Relaxed structures from a DFT study of these cases:
- an O vacancy with added H and F near the interface of amorphous Al2O3 on amorphous InGaZnO4
- an O vacancy near the interface of amorphous Al2O3 on amorphous InGaZnO4

They can include metastable forms and reference structures, such as a clean host or a free molecule. Learned potentials proposed many of the starting structures, and made any amorphous part.

A periodic cell (Al52FGa20HIn20O157Zn20, charge +2), relaxed in r2SCAN:
271
Lattice="11 0 0 0 11 0 0 0 25.6374" pbc="T T T"
O 7.545 9.484 0.221
O 0.289 9.907 0.249
Ga 8.311 3.72 0.293
In 2.551 3.898 0.454
Zn 6.96 0.27 0.697
Zn 3.568 0.521 0.695
O 5.695 7.179 0.671
Ga 5.783 5.298 0.998
In 9.39 9.095 1.017
O 8.946 5.302 1.112
In 3.57 7.495 1.079
O 5.891 3.228 1.152
In 10.919 6.14 1.172
O 1.387 7.694 1.153
O 3.89 5.285 1.395
O 9.08 2.619 1.596
Zn 10.976 2.891 1.622
O 3.34 9.795 1.621
O 0.428 0.974 1.734
O 3.12 2.206 1.661
Zn 1.453 9.613 1.854
O 0.911 4.464 2.18
O 5.831 0.347 2.385
O 8.757 10.634 2.416
O 9.549 7.575 2.53
Ga 5.792 2.185 2.599
O 6.332 5.479 2.864
Ga 10.339 0.31 3.033
Zn 8.425 5.806 2.968
O 4.182 7.59 3.102
Zn 4.418 4.788 3.284
Ga 2.835 2.028 3.45
Zn 8.83 2.886 3.474
O 0.348 9.733 3.499
In 4.24 9.82 3.517
O 0.882 6.718 3.739
O 7.118 2.193 3.896
O 4.572 2.844 3.885
Ga 1.12 4.867 3.994
Ga 10.605 8.023 3.986
In 7.299 10.872 4.058
O 2.928 0.371 4.175
O 9.47 4.542 4.181
In 5.972 7.17 4.246
Zn 2.698 7.146 4.268
O 6.032 9.243 4.328
O 1.596 2.984 4.389
O 10.08 1.446 4.464
O 3.027 5.22 4.529
O 7.874 6.742 5.019
Zn 1.561 10.248 5.007
O 2.885 8.851 5.113
O 8.664 10.002 5.422
Ga 5.754 2.459 5.469
Zn 0.007 2.922 5.661
O 6.404 0.769 5.814
O 10.534 8.098 5.807
O 0.738 4.851 5.925
O 6.427 4.097 6.042
In 8.412 4.815 5.971
O 4.975 6.85 6.093
In 2.699 3.94 6.248
In 9.658 0.526 6.373
O 4.106 2.292 6.523
In 8.534 8.157 6.533
Zn 0.249 6.517 6.705
O 0.709 10.73 6.686
O 9.326 2.805 6.778
In 3.796 8.299 6.922
Zn 2.705 0.9 7.066
O 1.357 2.431 7.127
Zn 5.373 5.341 7.186
O 4.066 10.389 7.29
O 9.349 6.158 7.373
O 1.675 7.676 7.578
In 6.315 10.819 7.609
O 6.995 8.792 7.803
Ga 0.716 9.285 7.848
O 3.826 4.459 7.93
O 8.441 0.409 8.078
F 7.379 4.523 8.449
O 6.098 1.893 8.534
In 8.123 2.51 8.541
Ga 4.399 2.708 8.45
O 10.05 9.03 8.639
In 0.414 2.948 8.898
O 4.185 8.326 9.035
O 3.283 1.177 9.113
Zn 9.077 5.497 9.179
Ga 3.842 10.222 9.193
H 6.448 5.536 9.329
O 5.64 6.076 9.29
O 1.905 9.7 9.307
O 10.967 1.031 9.536
Zn 2.17 7.591 9.53
O 9.598 3.697 9.602
In 6.265 8.196 9.678
O 5.673 10.435 9.744
In 9.335 10.887 9.943
O 1.822 3.84 10.041
Zn 1.626 0.376 10.195
O 0.334 6.756 10.248
O 8.258 7.019 10.188
Ga 9.933 7.911 10.159
O 4.62 3.349 10.271
Zn 6.083 1.309 10.492
O 8.067 1.503 10.545
Ga 4.459 5.179 10.618
O 3.103 6.503 10.788
Ga 3.007 2.84 11.149
O 9.746 9.367 11.305
In 1.252 5.282 11.571
O 2.186 1.332 11.718
In 9.197 2.788 11.788
O 3.374 9.421 11.819
O 5.897 8.54 11.901
O 5.429 5.995 12.027
Zn 7.533 6.29 12.001
Ga 4.21 7.591 11.963
O 5.204 1.277 12.193
O 10.953 3.715 12.243
O 3.145 4.305 12.256
O 8.124 4.529 12.337
Zn 4.988 10.384 12.4
O 10.145 1.06 12.768
Ga 0.957 1.248 13.083
Ga 9.815 8.935 13.11
O 8.293 7.772 13.177
Ga 2.302 9.144 13.341
O 0.57 8.255 13.35
Zn 4.383 4.943 13.538
O 3.293 7.395 13.513
O 0.805 5.575 13.628
Ga 5.954 2.053 13.658
O 7.819 2.191 13.708
Ga 6.696 8.472 13.754
O 5.913 3.852 13.978
Al 0.105 4.015 14.05
Al 7.773 4.09 14.026
O 6.245 10.227 14.032
O 1.516 10.74 13.952
O 1.107 2.575 14.281
Al 0.71 6.98 14.605
O 9.511 9.928 14.592
In 9.308 1.054 14.789
O 9.464 3.855 14.794
O 7.484 5.615 14.999
O 3.169 9.275 15.096
O 5.772 7.65 15.211
O 5.334 1.481 15.344
Al 3.684 7.553 15.341
O 4.165 5.738 15.354
O 10.237 7.228 15.525
O 2.008 6.82 15.744
Al 1.994 10.448 15.696
Al 6.18 10.953 15.655
O 3.107 3.449 15.813
Al 5.87 5.738 15.847
Al 8.681 6.493 16.018
Al 1.44 2.546 16.058
O 0.684 4.289 16.056
Al 2.462 5.086 16.088
Al 9.881 8.964 16.052
O 7.827 0.314 16.201
O 2.287 1.033 16.299
O 10.562 1.896 16.378
Al 4.623 2.79 16.403
O 8.245 8.245 16.36
O 0.502 9.661 16.38
Al 9.848 3.586 16.637
O 5.786 4.126 16.752
O 5.556 9.771 16.789
Al 6.571 8.259 16.937
O 8.107 2.801 17.199
O 8.945 5.149 17.165
O 3.983 7.685 17.291
O 6.673 6.431 17.36
Al 7.318 4.308 17.613
O 2.75 10.179 17.672
Al 7.922 1.152 17.762
O 4.324 1.962 17.917
O 2.538 5.232 17.854
Al 4.217 9.33 17.851
O 1.551 2.6 18.049
Al 2.659 1.082 18.14
Al 1.003 9.594 18.101
Al 2.761 6.895 18.34
O 10.331 3.517 18.477
O 6.508 0.551 18.642
Al 1.178 4.323 18.644
O 1.401 7.961 18.58
O 10.212 9.104 18.57
O 9.355 0.819 18.734
Al 10.913 1.809 18.677
O 6.787 8.533 18.714
O 0.902 0.226 18.835
O 0.135 5.756 18.884
Al 7.23 6.808 19.139
Al 9.477 5.053 19.212
O 7.493 4.741 19.315
O 8.964 6.838 19.33
Al 10.715 7.447 19.284
Al 5.142 1.533 19.463
O 4.575 9.36 19.632
Al 9.496 10.313 19.658
Al 6.406 9.99 19.795
O 3.365 0.908 19.876
O 3.488 6.75 19.947
O 1.903 4.253 20.344
O 5.979 6.404 20.341
O 0.467 1.93 20.461
O 6.007 2.816 20.452
O 8.012 10.207 20.523
Al 0.996 0.21 20.729
Al 4.867 7.776 20.742
Al 6.177 4.635 20.769
O 5.587 0.367 20.878
O 9.798 4.708 20.94
O 2.093 9.773 20.855
Al 3.782 10.496 20.943
O 0.123 7.484 21.013
Al 2.974 5.488 21.059
O 10.466 10.38 21.087
Al 1.327 3.015 21.483
O 6.221 8.79 21.466
O 4.405 4.591 21.638
Al 6.611 1.667 21.814
Al 0.078 5.787 21.817
Al 1.685 8.178 21.772
O 3.631 8.237 22.014
Al 7.613 9.626 22.142
O 8.281 2.34 22.245
O 1.847 6.286 22.161
O 7.214 4.86 22.282
Al 8.891 4.185 22.378
O 1.02 0.475 22.547
O 2.716 2.464 22.508
O 0.464 3.989 22.642
O 3.89 10.939 22.76
Al 4.165 3.384 22.912
Al 10.631 10.241 22.873
O 7.006 0.108 23.023
O 9.081 9.082 22.998
O 5.625 2.403 23.13
O 9.804 5.933 23.1
Al 2.494 0.859 23.313
O 0.788 8.858 23.285
O 5.042 6.433 23.645
Al 4.147 7.896 23.639
Al 6.605 5.766 23.677
Al 5.365 10.822 23.749
Al 9.291 7.461 23.757
Al 8.712 1.702 23.859
O 10.019 0.53 24.2
O 9.333 3.529 24.207
O 7.591 7.171 24.196
Al 0.107 3.953 24.327
O 5.346 9.118 24.262
O 4.079 3.492 24.689
O 2.833 8.011 24.785
O 2.174 0.539 24.98
Al 5.723 2.623 25.009
Al 1.048 8.38 25.017
O 6.729 4.613 25.065
O 5.207 0.804 25.242
O 7.514 1.95 25.171
O 1.002 5.162 25.229
O 10.27 7.657 25.236
Al 6.548 8.215 25.195
O 0.625 2.593 25.344
Al 0.463 0.743 25.495

A periodic cell (Al52FGa20HIn20O157Zn20, charge +2), relaxed in r2SCAN:
271
Lattice="11 0 0 0 11 0 0 0 25.6374" pbc="T T T"
O 7.532 9.478 0.226
O 0.275 9.9 0.248
Ga 8.3 3.715 0.297
In 2.539 3.894 0.462
Zn 6.941 0.263 0.698
Zn 3.549 0.522 0.696
O 5.682 7.176 0.675
Ga 5.771 5.295 1
In 9.378 9.088 1.021
O 8.934 5.298 1.113
In 3.556 7.493 1.085
O 5.874 3.224 1.155
In 10.909 6.132 1.171
O 1.373 7.69 1.155
O 3.878 5.282 1.404
O 9.07 2.619 1.604
Zn 10.967 2.886 1.625
O 3.326 9.8 1.63
O 0.414 0.967 1.734
O 3.102 2.202 1.673
Zn 1.44 9.611 1.852
O 0.903 4.46 2.188
O 5.822 0.346 2.391
O 8.749 10.626 2.423
O 9.547 7.566 2.533
Ga 5.787 2.183 2.604
O 6.324 5.478 2.865
Ga 10.33 0.305 3.039
Zn 8.419 5.798 2.971
O 4.172 7.593 3.104
Zn 4.411 4.786 3.292
Ga 2.826 2.03 3.465
Zn 8.832 2.884 3.485
O 0.344 9.731 3.503
In 4.226 9.823 3.525
O 0.887 6.713 3.753
O 7.115 2.191 3.899
O 4.567 2.841 3.893
Ga 1.116 4.861 4.005
Ga 10.608 8.017 3.985
In 7.29 10.878 4.063
O 2.925 0.378 4.203
O 9.473 4.545 4.185
In 5.97 7.177 4.234
Zn 2.704 7.14 4.287
O 6.023 9.248 4.331
O 1.587 2.985 4.405
O 10.079 1.444 4.469
O 3.027 5.212 4.548
O 7.863 6.74 5.025
Zn 1.55 10.244 5.016
O 2.878 8.852 5.122
O 8.651 10.01 5.43
Ga 5.748 2.467 5.474
Zn 0.016 2.918 5.687
O 6.396 0.781 5.824
O 10.525 8.104 5.804
O 0.741 4.858 5.945
O 6.434 4.104 6.031
In 8.424 4.816 5.98
O 4.949 6.853 6.067
In 2.699 3.963 6.288
In 9.653 0.529 6.38
In 8.527 8.159 6.528
O 4.111 2.326 6.551
Zn 0.249 6.532 6.709
O 0.704 10.738 6.694
O 9.324 2.807 6.78
In 3.797 8.303 6.93
Zn 2.721 0.909 7.064
Zn 5.377 5.342 7.137
O 1.37 2.446 7.153
O 4.076 10.387 7.294
O 9.352 6.168 7.378
O 1.67 7.689 7.588
In 6.32 10.829 7.617
O 6.999 8.803 7.801
Ga 0.718 9.303 7.87
O 3.854 4.483 7.984
O 8.444 0.413 8.091
F 7.407 4.519 8.44
Ga 4.391 2.704 8.498
O 6.096 1.91 8.576
In 8.134 2.509 8.558
O 10.058 9.042 8.668
In 0.429 2.954 8.933
O 4.192 8.322 9.047
O 3.292 1.166 9.102
Zn 9.105 5.502 9.186
H 6.515 5.587 9.227
O 5.704 6.125 9.181
Ga 3.847 10.215 9.198
O 1.913 9.706 9.321
O 10.981 1.028 9.534
Zn 2.151 7.59 9.542
O 9.605 3.7 9.615
In 6.289 8.228 9.687
O 5.683 10.432 9.745
In 9.353 10.889 9.96
O 1.823 3.879 10.062
Zn 1.653 0.399 10.196
O 8.265 7.021 10.192
Ga 9.934 7.921 10.187
O 4.577 3.392 10.323
O 0.332 6.763 10.271
Ga 4.498 5.243 10.414
Zn 6.098 1.285 10.515
O 8.075 1.497 10.554
O 3.107 6.464 10.758
Ga 2.976 2.915 11.238
O 9.736 9.372 11.332
In 1.217 5.285 11.614
O 2.186 1.355 11.72
In 9.188 2.773 11.811
O 3.374 9.399 11.809
O 5.416 5.964 11.925
Ga 4.212 7.566 11.938
O 5.898 8.523 11.905
Zn 7.539 6.287 11.997
O 5.197 1.266 12.196
O 10.963 3.655 12.258
O 8.142 4.535 12.351
Zn 4.968 10.372 12.424
O 2.964 4.263 12.455
O 10.128 1.024 12.774
Ga 0.943 1.244 13.072
Ga 9.807 8.953 13.145
O 8.293 7.771 13.189
Ga 2.294 9.12 13.331
O 0.556 8.261 13.378
Zn 4.383 4.955 13.47
O 3.295 7.367 13.487
O 0.636 5.602 13.628
Ga 5.938 2.061 13.656
O 7.803 2.183 13.7
Ga 6.695 8.465 13.763
O 1.535 10.737 13.927
O 5.906 3.866 13.963
Al 7.769 4.085 14.03
O 6.232 10.217 14.035
Al 0.083 3.994 14.07
O 1.048 2.531 14.317
Al 0.661 6.983 14.636
O 9.502 9.93 14.638
In 9.305 1.059 14.804
O 9.442 3.799 14.815
O 7.486 5.609 15.002
O 3.16 9.251 15.082
O 5.755 7.633 15.203
O 5.321 1.477 15.337
O 4.157 5.719 15.338
Al 3.677 7.529 15.323
O 10.222 7.24 15.599
O 2.001 6.795 15.718
Al 1.992 10.442 15.671
Al 6.168 10.949 15.655
O 3.091 3.429 15.822
Al 5.859 5.713 15.828
Al 8.655 6.5 16.047
Al 1.431 2.532 16.075
O 0.672 4.277 16.052
Al 2.461 5.07 16.079
Al 9.863 8.975 16.122
O 7.809 0.323 16.204
O 2.282 1.017 16.301
O 10.551 1.878 16.436
Al 4.608 2.777 16.404
O 8.206 8.253 16.361
O 0.513 9.658 16.367
Al 9.83 3.573 16.654
O 5.775 4.109 16.744
O 5.539 9.764 16.784
Al 6.537 8.243 16.933
O 8.091 2.796 17.223
O 8.931 5.139 17.174
O 3.973 7.673 17.287
O 6.663 6.412 17.351
Al 7.298 4.305 17.617
O 2.752 10.172 17.681
Al 7.902 1.146 17.771
O 2.524 5.225 17.848
O 4.318 1.95 17.919
Al 4.211 9.317 17.854
Al 2.654 1.07 18.14
O 1.548 2.591 18.051
Al 1.012 9.59 18.081
Al 2.749 6.885 18.337
O 10.325 3.513 18.486
O 10.185 9.095 18.509
O 6.492 0.535 18.647
Al 10.897 1.792 18.649
Al 1.166 4.313 18.642
O 1.386 7.957 18.571
O 9.336 0.805 18.738
O 6.752 8.514 18.712
O 0.886 0.21 18.828
O 0.124 5.751 18.88
Al 7.21 6.794 19.139
Al 9.464 5.049 19.206
O 7.473 4.742 19.319
O 8.949 6.838 19.316
Al 10.702 7.44 19.265
Al 5.13 1.523 19.467
O 4.559 9.352 19.639
Al 9.483 10.293 19.642
Al 6.39 9.976 19.796
O 3.353 0.902 19.879
O 3.469 6.743 19.947
O 1.886 4.245 20.343
O 5.96 6.396 20.346
O 0.452 1.917 20.449
O 5.993 2.809 20.455
O 8.002 10.177 20.514
Al 0.979 0.2 20.718
Al 4.849 7.769 20.745
Al 6.161 4.628 20.774
O 5.576 0.359 20.883
O 9.777 4.71 20.936
O 2.082 9.766 20.854
Al 3.768 10.491 20.944
O 0.108 7.483 20.997
Al 2.955 5.479 21.059
O 10.456 10.353 21.071
Al 1.304 3.003 21.477
O 6.203 8.783 21.472
O 4.386 4.584 21.643
Al 6.597 1.662 21.817
Al 0.057 5.787 21.807
Al 1.669 8.172 21.767
O 3.613 8.223 22.017
Al 7.598 9.617 22.14
O 8.268 2.335 22.247
O 1.824 6.278 22.157
O 7.199 4.853 22.286
Al 8.88 4.18 22.379
O 0.999 0.465 22.54
O 2.694 2.457 22.509
O 0.435 3.975 22.636
O 3.873 10.933 22.761
Al 4.145 3.375 22.915
Al 10.615 10.23 22.864
O 6.994 0.101 23.023
O 9.067 9.076 22.997
O 5.607 2.395 23.133
O 9.79 5.931 23.096
Al 2.472 0.85 23.309
O 0.772 8.848 23.282
Al 4.133 7.891 23.642
Al 6.592 5.761 23.68
O 5.028 6.428 23.653
Al 5.35 10.818 23.749
Al 9.277 7.456 23.758
Al 8.698 1.697 23.861
O 10.005 0.523 24.197
O 9.318 3.525 24.211
O 7.577 7.166 24.199
Al 0.095 3.943 24.325
O 5.332 9.114 24.264
O 4.063 3.485 24.693
O 2.819 8.009 24.789
O 2.157 0.532 24.977
Al 5.709 2.619 25.012
Al 1.033 8.375 25.016
O 6.715 4.608 25.07
O 5.192 0.799 25.245
O 7.501 1.945 25.175
O 0.991 5.152 25.229
O 10.257 7.651 25.237
Al 6.534 8.211 25.197
O 0.61 2.586 25.346
Al 0.446 0.736 25.494

A periodic cell (Al52FGa20HIn20O157Zn20, charge +2), relaxed in r2SCAN:
271
Lattice="11 0 0 0 11 0 0 0 25.6374" pbc="T T T"
O 7.479 9.502 0.228
O 0.243 9.891 0.211
Ga 8.276 3.689 0.306
In 2.471 3.907 0.448
Zn 3.49 0.594 0.679
O 5.639 7.201 0.68
Zn 6.973 0.314 0.782
In 9.347 9.05 0.948
Ga 5.74 5.299 0.976
O 8.93 5.285 1.052
In 10.908 6.12 1.123
In 3.518 7.492 1.104
O 1.356 7.709 1.14
O 5.835 3.222 1.181
O 3.843 5.306 1.366
O 2.913 2.191 1.645
Zn 10.939 2.872 1.649
O 0.339 0.933 1.691
O 9.013 2.625 1.667
O 3.298 9.908 1.693
Zn 1.402 9.63 1.818
O 0.896 4.481 2.13
O 8.714 10.504 2.402
O 9.579 7.538 2.463
O 6.015 0.508 2.59
Ga 5.83 2.364 2.764
O 6.346 5.505 2.789
Zn 8.444 5.787 2.9
Ga 10.293 0.224 2.991
O 4.133 7.637 3.131
Zn 4.235 4.775 3.221
Ga 2.714 2.112 3.452
O 0.384 9.715 3.521
Zn 8.924 2.906 3.573
In 4.105 9.839 3.583
O 4.401 2.911 3.806
O 0.949 6.712 3.762
Ga 10.625 7.972 3.929
O 7.043 2.953 4.032
Ga 0.894 4.839 4.028
O 9.735 4.655 4.085
In 5.995 7.096 4.129
In 7.317 10.721 4.09
O 9.889 1.352 4.344
O 1.33 2.965 4.289
O 2.891 0.497 4.412
Zn 2.72 7.144 4.466
O 2.979 5.215 4.576
O 5.856 9.243 4.581
O 7.918 6.729 4.951
Zn 1.477 10.129 5.168
O 2.98 8.898 5.258
O 8.668 9.901 5.402
Ga 6.195 2.724 5.687
O 10.51 8.006 5.729
O 6.906 0.995 5.81
In 8.712 4.896 5.917
Zn 0.245 2.891 5.951
O 5.057 6.718 5.975
O 0.819 4.861 6.067
In 9.563 0.563 6.264
Zn 3.245 1.129 6.316
In 2.878 4.224 6.413
O 4.495 2.648 6.492
In 8.587 8.119 6.544
O 9.406 2.827 6.562
In 4.735 8.667 6.554
O 6.909 4.152 6.675
O 0.504 10.718 6.701
Zn 0.295 6.557 6.767
O 1.811 2.381 7.032
O 4.46 10.745 7.043
Zn 5.705 5.555 7.399
O 9.405 6.148 7.481
O 6.899 8.876 7.596
In 6.598 0.047 7.655
O 1.42 7.716 7.742
Ga 0.714 9.422 8.007
O 8.645 0.513 8.141
O 4.043 4.622 8.11
In 8.339 2.692 8.495
Ga 4.572 2.818 8.522
O 6.295 2.037 8.573
O 4.329 8.566 8.623
O 10.004 9.03 8.708
Ga 3.917 10.524 8.854
In 1.121 2.286 9.048
O 3.447 1.382 9.101
Zn 9.988 5.109 9.104
Zn 2.677 7.651 9.133
O 2.184 9.781 9.15
O 5.873 6.31 9.181
O 10.233 3.231 9.264
F 8 4.573 9.43
In 6.186 8.369 9.63
H 7.829 6.478 9.66
O 5.723 10.55 9.668
O 0.374 0.542 9.841
O 2.019 3.809 10.065
Ga 9.891 7.85 10.144
In 9.47 10.933 10.053
Ga 4.711 5.338 10.233
O 8.059 7.245 10.237
O 10.886 6.343 10.314
O 4.795 3.473 10.379
Zn 6.192 1.397 10.518
O 8.162 1.532 10.548
O 3.207 6.554 10.597
Zn 1.932 10.782 10.794
Ga 3.207 2.916 11.273
O 9.755 9.276 11.334
In 1.228 5.135 11.563
O 2.272 1.412 11.759
O 3.14 9.545 11.83
In 9.166 2.751 11.875
Ga 4.167 7.509 11.933
O 5.695 8.636 11.893
O 5.411 5.994 11.955
Zn 7.443 6.232 12.047
O 5.19 1.323 12.165
O 10.978 3.554 12.275
O 8.197 4.551 12.418
Zn 4.838 10.445 12.392
O 2.963 4.253 12.503
O 10.122 0.994 12.788
Ga 0.944 1.322 13.036
Ga 9.731 8.905 13.141
O 8.159 7.795 13.154
O 0.491 8.242 13.4
Ga 2.198 9.116 13.396
Zn 4.403 4.95 13.456
O 3.245 7.423 13.468
O 0.603 5.576 13.575
Ga 5.931 2.055 13.669
O 7.797 2.168 13.72
Ga 6.577 8.513 13.729
O 1.462 10.772 13.937
O 5.91 3.861 13.968
O 6.14 10.265 14.024
Al 0.062 3.988 14.088
Al 7.761 4.082 14.068
O 1.012 2.528 14.357
Al 0.608 6.935 14.615
O 9.443 9.899 14.627
In 9.31 1.026 14.816
O 9.424 3.795 14.841
O 7.451 5.612 15.021
O 3.091 9.258 15.111
O 5.707 7.66 15.2
O 5.292 1.495 15.348
O 4.13 5.732 15.322
Al 3.637 7.539 15.327
O 10.175 7.215 15.585
O 1.962 6.786 15.686
Al 1.929 10.469 15.674
Al 6.127 10.961 15.661
O 3.063 3.437 15.836
Al 5.823 5.726 15.838
Al 1.409 2.541 16.1
O 0.645 4.29 16.06
Al 2.436 5.075 16.077
Al 8.609 6.499 16.075
Al 9.83 8.957 16.103
O 7.776 0.316 16.204
O 2.259 1.025 16.32
Al 4.575 2.783 16.419
O 8.184 8.252 16.388
O 0.459 9.671 16.378
O 10.523 1.872 16.464
Al 9.795 3.567 16.668
O 5.734 4.122 16.755
O 5.5 9.773 16.789
Al 6.509 8.26 16.936
O 8.051 2.79 17.227
O 8.889 5.132 17.192
O 3.928 7.677 17.288
O 6.626 6.43 17.352
Al 7.258 4.294 17.627
O 2.711 10.175 17.701
Al 7.867 1.138 17.773
O 2.491 5.235 17.847
O 4.284 1.954 17.933
Al 4.171 9.32 17.859
O 1.518 2.598 18.061
Al 0.972 9.591 18.092
Al 2.62 1.069 18.157
Al 2.716 6.889 18.35
O 10.29 3.513 18.491
O 10.156 9.094 18.535
Al 10.86 1.792 18.646
Al 1.134 4.319 18.644
O 1.35 7.954 18.573
O 6.456 0.537 18.654
O 9.298 0.803 18.744
O 6.719 8.522 18.719
O 0.851 0.216 18.83
O 0.087 5.751 18.883
Al 7.172 6.8 19.142
Al 9.427 5.049 19.206
O 7.425 4.741 19.325
O 8.91 6.836 19.318
Al 10.664 7.44 19.272
Al 5.093 1.523 19.479
O 4.527 9.353 19.644
Al 9.445 10.294 19.65
Al 6.356 9.979 19.803
O 3.319 0.903 19.895
O 3.435 6.744 19.958
O 1.859 4.249 20.344
O 5.923 6.4 20.35
O 0.418 1.919 20.448
O 5.946 2.812 20.47
O 7.966 10.185 20.525
Al 0.945 0.202 20.717
Al 4.817 7.774 20.749
Al 6.122 4.632 20.779
O 5.544 0.358 20.893
O 9.735 4.705 20.931
O 2.048 9.767 20.855
O 0.071 7.476 21.002
Al 3.737 10.487 20.959
Al 2.925 5.478 21.072
O 10.423 10.355 21.073
Al 1.275 3.002 21.471
O 6.172 8.784 21.478
O 4.355 4.586 21.665
Al 6.555 1.664 21.823
Al 0.024 5.775 21.803
Al 1.637 8.169 21.761
O 3.581 8.234 22.018
Al 7.562 9.624 22.149
O 8.221 2.336 22.237
O 1.791 6.28 22.16
O 7.159 4.855 22.288
Al 8.838 4.177 22.374
O 0.964 0.47 22.536
O 2.662 2.461 22.511
O 0.398 3.973 22.622
O 3.851 10.942 22.779
Al 4.114 3.369 22.933
Al 10.584 10.228 22.86
O 6.976 0.114 23.04
O 9.033 9.069 22.996
O 9.746 5.915 23.085
O 5.566 2.369 23.16
Al 2.439 0.852 23.302
O 0.751 8.853 23.268
Al 4.11 7.914 23.643
Al 6.558 5.763 23.684
O 5.002 6.448 23.663
Al 9.242 7.443 23.738
Al 8.644 1.683 23.847
Al 5.329 10.847 23.78
O 9.958 0.515 24.181
O 9.271 3.514 24.195
O 7.548 7.167 24.214
Al 0.044 3.939 24.308
O 5.309 9.134 24.254
O 4.024 3.473 24.711
O 2.809 8.046 24.802
O 2.11 0.531 24.963
Al 1.018 8.381 24.994
Al 5.675 2.621 25.051
O 6.67 4.597 25.063
O 7.481 1.947 25.195
O 0.968 5.162 25.165
O 10.248 7.634 25.198
Al 6.495 8.226 25.194
O 5.183 0.794 25.309
O 0.541 2.587 25.338
Al 0.395 0.74 25.468
